Relaxed structures: In0.375Ga0.625N/In0.0625Al0.8125Ga0.125N on ZnO(0001)

Each layer is strained to the substrate's lattice, and an alloy is one quasirandom cell.

Bulk In0.0625Al0.8125Ga0.125N, strained in its (0001) plane (13 Al, 2 Ga, 1 In and 16 N atoms), relaxed in r2SCAN+rVV10:
32
Lattice="6.456 0 0 -3.228 5.5911 0 0 0 9.9327" pbc="T T T"
N 4.845 0.913 0.636
N 0.014 3.735 0.627
N 1.612 0.929 0.664
N 3.215 3.737 0.69
Al -0.021 1.877 1.167
Al 3.251 1.869 1.176
Al -1.607 4.635 1.179
Al 1.608 4.66 1.222
N -0.131 1.944 3.054
N 3.36 1.936 3.068
N -1.607 4.509 3.065
N 1.609 4.659 3.142
In 1.61 0.934 3.669
Al 4.848 0.947 3.675
Al -0.014 3.717 3.686
Al 3.244 3.723 3.672
N 4.884 0.919 5.594
N -0.005 3.721 5.616
N 3.234 3.768 5.598
N 1.575 0.913 5.805
Al -0.015 1.873 6.229
Ga 3.248 1.872 6.216
Al -1.611 4.643 6.219
Al 1.612 4.661 6.154
N -0.015 1.87 8.137
N -1.58 4.664 8.117
N 1.575 4.682 8.063
N 3.236 1.828 8.172
Al 1.606 0.927 8.666
Al 4.845 0.919 8.675
Al 0.007 3.731 8.664
Ga 3.215 3.74 8.673

A superlattice of the two layers (20 Al, 18 Ga, 10 In and 48 N atoms), relaxed in r2SCAN:
96
Lattice="6.456 0 0 -3.228 5.5911 0 0 0 31.3489" pbc="T T T"
N 4.745 0.889 0.653
N 3.241 3.72 0.712
N 0.008 3.844 0.681
N 1.725 0.891 0.876
In -0.022 1.871 1.434
Ga 3.259 1.867 1.442
Ga -1.611 4.657 1.407
Ga 1.632 4.678 1.357
N 1.733 4.723 3.343
N 3.255 1.86 3.439
N -1.686 4.707 3.361
N 0.022 1.759 3.542
Ga 3.257 3.734 4.046
Ga 1.636 0.91 4.103
Ga 4.863 0.927 4.106
In 0.023 3.759 4.118
N 3.335 3.684 6.018
N 1.624 0.911 6.115
N 4.86 1.012 6.068
N -0.068 3.679 6.221
Ga 3.248 1.869 6.696
Ga 0.004 1.858 6.777
Ga -1.609 4.639 6.787
In 1.658 4.651 6.862
N 3.23 1.884 8.626
N -0.004 1.963 8.768
N -1.543 4.596 8.754
N 1.539 4.598 8.972
In 1.636 0.931 9.549
Ga -0.027 3.726 9.537
In 4.816 0.968 9.611
In 3.26 3.691 9.665
N -0.03 3.832 11.58
N 1.713 0.888 11.709
N 4.723 0.901 11.75
N 3.221 3.708 11.823
Ga 1.585 4.665 12.332
In -0.001 1.876 12.396
Ga -1.617 4.672 12.363
Ga 3.211 1.85 12.456
N -1.713 4.723 14.331
N 1.692 4.716 14.301
N 3.211 1.858 14.44
N -0.006 1.758 14.52
Ga 3.212 3.748 15.022
Ga 1.608 0.914 15.104
Ga 4.826 0.906 15.07
In -0.003 3.765 15.086
N 4.826 0.907 17.05
N 3.212 3.735 17.02
N 1.611 0.918 17.103
N 0.002 3.736 17.205
Al -0.033 1.859 17.631
Al 3.243 1.876 17.607
Al -1.634 4.632 17.654
Al 1.617 4.66 17.679
N -0.14 1.925 19.505
N 3.354 1.944 19.495
N -1.636 4.51 19.523
N 1.616 4.659 19.587
In 1.609 0.936 20.142
Al 4.837 0.945 20.143
Al -0.026 3.712 20.131
Al 3.232 3.72 20.158
N 4.872 0.917 22.05
N -0.013 3.72 22.058
N 3.224 3.764 22.065
N 1.567 0.911 22.259
Al 1.599 4.66 22.632
Al -0.024 1.873 22.7
Ga 3.239 1.868 22.703
Al -1.616 4.641 22.694
N 1.567 4.683 24.531
N 3.231 1.826 24.642
N -0.02 1.871 24.597
N -1.582 4.666 24.582
Al 1.599 0.927 25.159
Al 4.843 0.921 25.165
Al 0.001 3.73 25.156
Ga 3.212 3.742 25.158
N 4.847 0.917 27.049
N 0.011 3.734 27.044
N 1.607 0.932 27.076
N 3.216 3.74 27.091
Al -0.023 1.88 27.621
Al 3.249 1.876 27.601
Al -1.612 4.637 27.616
Al 1.612 4.661 27.651
N -0.126 1.946 29.51
N 3.362 1.948 29.47
N -1.612 4.512 29.488
N 1.621 4.659 29.554
In 1.634 0.934 30.123
Al 4.827 0.944 30.109
Al -0.007 3.744 30.126
Al 3.248 3.718 30.128

A superlattice of the two layers (19 Al, 19 Ga, 10 In and 48 N atoms), relaxed in r2SCAN:
96
Lattice="6.456 0 0 -3.228 5.5911 0 0 0 31.3489" pbc="T T T"
N 0 1.759 0.675
N -1.701 4.707 0.672
N 1.72 4.718 0.657
N 3.235 1.862 0.793
Ga 1.595 0.918 1.377
Ga 4.868 0.933 1.375
In 0.008 3.728 1.38
Ga 3.245 3.743 1.367
N 4.868 1.028 3.336
N 3.328 3.694 3.322
N 1.604 0.925 3.391
N -0.075 3.681 3.484
Ga 3.244 1.873 3.963
Ga -0.002 1.871 4.072
Ga -1.611 4.649 4.06
In 1.644 4.666 4.126
N 3.237 1.882 5.893
N -1.536 4.6 6.024
N -0.005 1.972 6.052
N 1.542 4.603 6.236
In 1.639 0.936 6.812
Ga -0.022 3.735 6.813
In 4.818 0.968 6.888
In 3.263 3.693 6.926
N -0.019 3.837 8.85
N 1.721 0.888 8.964
N 4.733 0.899 9.025
N 3.229 3.71 9.088
Ga -1.607 4.676 9.626
Ga 1.593 4.665 9.614
Ga 3.215 1.848 9.715
In 0.013 1.879 9.657
N -1.699 4.728 11.59
N 1.697 4.712 11.594
N 3.213 1.852 11.692
N 0.014 1.753 11.774
Ga 4.836 0.926 12.318
Ga 3.237 3.735 12.264
Ga 1.618 0.912 12.381
In -0.009 3.752 12.361
N 3.321 3.678 14.237
N 4.834 1.016 14.274
N 1.618 0.918 14.397
N -0.077 3.684 14.462
Ga -0.035 1.856 15.003
Ga 3.258 1.881 14.971
Ga -1.632 4.624 15.025
In 1.655 4.665 15.078
N -0.145 1.922 16.971
N 3.357 1.943 16.958
N -1.637 4.503 16.987
N 1.607 4.653 17.223
In 1.61 0.933 17.604
Al -0.04 3.7 17.643
Al 4.836 0.955 17.651
Al 3.242 3.71 17.663
N 4.871 0.928 19.552
N -0.026 3.71 19.562
N 3.236 3.754 19.565
N 1.567 0.908 19.735
Al 1.601 4.657 20.108
Al -0.022 1.868 20.2
Ga 3.234 1.864 20.201
Al -1.618 4.641 20.193
N 1.569 4.679 22.012
N 3.229 1.823 22.139
N -0.015 1.866 22.095
N -1.582 4.667 22.078
Al 0.004 3.73 22.642
Al 1.602 0.924 22.66
Al 4.843 0.914 22.653
Ga 3.21 3.74 22.653
N 4.847 0.912 24.536
N 0.015 3.733 24.527
N 1.611 0.928 24.572
N 3.216 3.738 24.59
Al -0.022 1.879 25.098
Al 3.254 1.869 25.098
Al -1.604 4.632 25.107
Al 1.608 4.659 25.147
N -0.127 1.947 26.973
N 3.369 1.939 26.97
N -1.6 4.508 26.98
N 1.613 4.659 27.053
In 1.622 0.938 27.593
Al 4.849 0.95 27.608
Al -0.008 3.72 27.633
Al 3.25 3.72 27.603
N 4.882 0.92 29.512
N 3.24 3.762 29.51
N 0.006 3.727 29.563
N 1.595 0.918 29.703
Al -1.624 4.658 30.149
Al 1.642 4.672 30.106
Al -0.004 1.851 30.152
Ga 3.251 1.873 30.179
